Relaxed point defects in Bi2Ca6S9 (C2/c)

Each is one defect in a periodic cell, named by the atoms that it adds and removes. Nearby atoms may have rearranged, and its site needn't be the most stable one. Unless it was free, the lattice is the bulk crystal's, which may come from another functional.

One S vacancy (Bi8Ca24S35), relaxed in r2SCAN+rVV10:
67
Lattice="1.8037 6.0505 10.3028 -3.6074 0 -20.6055 -13.2935 0 0.0006" pbc="T T T"
Ca -8.5 0.02 -19.776
Ca -14.428 0.013 -16.294
Ca -7.883 2.04 -16.328
S -6.047 0.009 -15.434
S -12.676 2.029 -15.387
Ca -4.26 2.053 -14.618
S -2.465 0.086 -13.781
S -9.082 1.927 -13.776
S -2.437 4.046 -13.705
Bi -7.252 0.12 -12.938
Bi -13.885 1.861 -12.887
S -12.018 0.092 -11.98
S -5.421 1.894 -12.01
S -12.078 4.045 -11.998
Ca -10.212 2.065 -11.17
Ca -3.772 3.915 -11.231
S -1.823 2.057 -10.369
S -8.45 0 -10.302
S -8.444 4.02 -10.234
Ca -13.356 0.023 -9.462
Ca -6.595 2.03 -9.443
Ca -13.273 3.899 -9.41
S -4.825 4.124 -8.658
S -11.484 1.996 -8.565
S -11.576 5.951 -8.639
Bi -2.906 5.895 -7.962
Bi -9.65 4.189 -7.721
S -7.828 2.025 -6.867
S -14.468 4.116 -6.874
S -7.784 5.958 -6.839
Ca -5.968 0.02 -5.984
Ca -12.728 2.03 -5.984
Ca -5.967 3.99 -6.039
S -10.877 4.02 -5.216
S -4.22 2.031 -5.086
Ca -9.13 2.06 -4.263
Ca -2.369 4.021 -4.318
Ca -9.129 6.031 -4.318
S -7.313 0.093 -3.464
S -0.629 1.934 -3.428
S -7.269 4.025 -3.435
Bi -5.448 1.862 -2.581
Bi -12.192 0.155 -2.34
S -3.521 0.099 -1.663
S -3.613 4.054 -1.737
S -10.272 1.926 -1.644
Ca -1.824 2.151 -0.892
Ca -8.503 4.02 -0.859
Ca -1.742 6.028 -0.84
S -6.654 2.03 -0.068
S -13.274 3.994 0.066
Ca -11.326 2.135 0.929
Ca -4.885 3.985 0.868
S -3.019 2.005 1.696
S -9.676 4.156 1.708
S -3.079 5.958 1.678
Bi -1.212 4.19 2.585
Bi -7.845 5.93 2.636
S -12.66 2.005 3.403
S -6.016 4.124 3.474
S -12.633 5.965 3.479
Ca -10.838 3.997 4.316
S -2.421 4.022 5.085
S -9.05 6.042 5.132
Ca -7.215 4.01 6.026
Ca -0.669 6.038 5.992
Ca -6.597 6.03 9.474
